Relaxed structures: Pca21 ZrO2(100) on P21/c TaON(100)

1 cell of ZrO2(100) on 1 of TaON(100), with [010] along [010]; the film is strained by +1.7% and −0.7% in the plane and +0.0% along its normal. The learned potential PET-MAD placed the film on the substrate, for up to three pairs of terminations. DFT then relaxed up to 6 Å on each side of the interface, with the rest of the substrate held and the rest of the film rigid, and the same atoms of each slab alone.

The interface (16 N, 44 O, 16 Ta and 14 Zr atoms), relaxed in r2SCAN+rVV10:
90
Lattice="5.0313 0 0 0 5.1739 0 0 0 50.4" pbc="T T F"
O 1.169 0.209 6.502
O 1.349 2.797 6.502
Ta 2.158 1.401 7.644
Ta 0.357 3.987 7.647
N 3.767 0.172 8.235
N 3.779 2.757 8.237
N 1.295 0.059 8.989
N 1.22 2.645 8.99
Ta 4.754 1.399 9.604
Ta 2.793 3.986 9.602
O 3.395 2.288 10.73
O 4.152 4.875 10.729
O 0.858 1.373 11.383
O 1.659 3.96 11.381
Ta 2.291 2.242 12.486
Ta 0.225 4.829 12.486
N 3.742 0.995 13.217
N 3.805 3.582 13.217
N 1.29 0.886 13.777
N 1.226 3.473 13.777
Ta 4.807 2.226 14.508
Ta 2.74 4.813 14.508
O 4.168 0.496 15.632
O 3.379 3.083 15.632
O 0.864 2.208 16.25
O 1.652 4.795 16.25
Ta 0.225 0.478 17.374
Ta 2.291 3.065 17.374
N 3.742 1.818 18.105
N 3.805 4.405 18.105
N 1.29 1.709 18.665
N 1.226 4.296 18.665
Ta 2.74 0.463 19.396
Ta 4.807 3.049 19.396
O 4.161 1.326 20.521
O 3.387 3.913 20.523
O 1.646 0.438 21.134
O 0.87 3.024 21.138
Ta 0.223 1.296 22.26
Ta 2.292 3.883 22.261
N 3.801 0.066 22.995
N 3.739 2.645 22.999
N 1.238 5.108 23.544
N 1.27 2.52 23.56
Ta 2.727 1.297 24.293
Ta 4.817 3.885 24.279
O 3.519 4.857 25.43
O 3.957 2.317 25.482
O 1.584 1.178 26.02
O 0.847 3.823 26.035
Zr 0.191 2.117 27.128
Zr 2.393 4.689 27.136
O 3.654 1.017 27.88
O 1.429 3.24 28.408
O 1.238 0.654 28.532
O 3.905 3.554 28.631
Zr 2.69 1.891 29.513
Zr 0.31 4.462 29.859
O 4.349 1.122 30.429
O 1.711 3.204 30.921
O 1.695 0.599 31.1
O 4.349 3.728 31.601
Zr 0.322 1.879 32.144
Zr 2.663 4.466 32.475
O 3.662 1.147 33.016
O 1.299 3.177 33.529
O 1.299 0.591 33.724
O 3.661 3.734 34.239
Zr 2.663 1.878 34.778
Zr 0.321 4.465 35.11
O 4.351 1.143 35.653
O 1.682 3.175 36.163
O 1.685 0.587 36.359
O 4.349 3.728 36.871
Zr 0.322 1.879 37.413
Zr 2.663 4.466 37.745
O 3.662 1.147 38.286
O 1.312 3.187 38.739
O 1.316 0.595 39.074
O 3.691 3.675 39.48
Zr 2.677 1.907 40.075
Zr 0.288 4.471 40.368
O 4.229 0.989 40.986
O 1.594 3.185 41.305
O 1.584 0.585 41.856
O 4.205 3.492 42.104
Zr 0.262 1.924 42.797
Zr 2.697 4.448 42.956
O 3.994 0.7 43.716
O 1.518 3.148 43.897

The strained slab of Pca21 ZrO2(100) alone (28 O and 14 Zr atoms), relaxed in r2SCAN+rVV10:
42
Lattice="5.0313 0 0 0 5.1739 0 0 0 32" pbc="T T F"
O 1.479 0.545 7.049
O 4.037 3.283 7.242
Zr 0.3 1.847 7.98
Zr 2.733 4.504 8.146
O 3.827 0.897 8.842
O 1.417 3.154 9.08
O 1.404 0.585 9.637
O 3.793 3.576 9.966
Zr 2.702 1.882 10.575
Zr 0.311 4.496 10.869
O 4.334 1.089 11.464
O 1.669 3.18 11.867
O 1.684 0.602 12.203
O 4.355 3.732 12.658
Zr 0.329 1.882 13.201
Zr 2.669 4.47 13.532
O 3.668 1.151 14.073
O 1.306 3.181 14.586
O 1.305 0.594 14.782
O 3.667 3.738 15.296
Zr 2.67 1.881 15.835
Zr 0.327 4.469 16.167
O 4.357 1.146 16.71
O 1.688 3.179 17.22
O 1.691 0.59 17.416
O 4.355 3.732 17.928
Zr 0.329 1.882 18.47
Zr 2.669 4.47 18.802
O 3.668 1.151 19.343
O 1.318 3.191 19.796
O 1.322 0.599 20.131
O 3.697 3.679 20.538
Zr 2.683 1.911 21.132
Zr 0.294 4.475 21.425
O 4.235 0.992 22.043
O 1.601 3.189 22.362
O 1.59 0.589 22.913
O 4.211 3.496 23.161
Zr 0.268 1.928 23.854
Zr 2.703 4.452 24.014
O 4 0.703 24.773
O 1.524 3.151 24.954
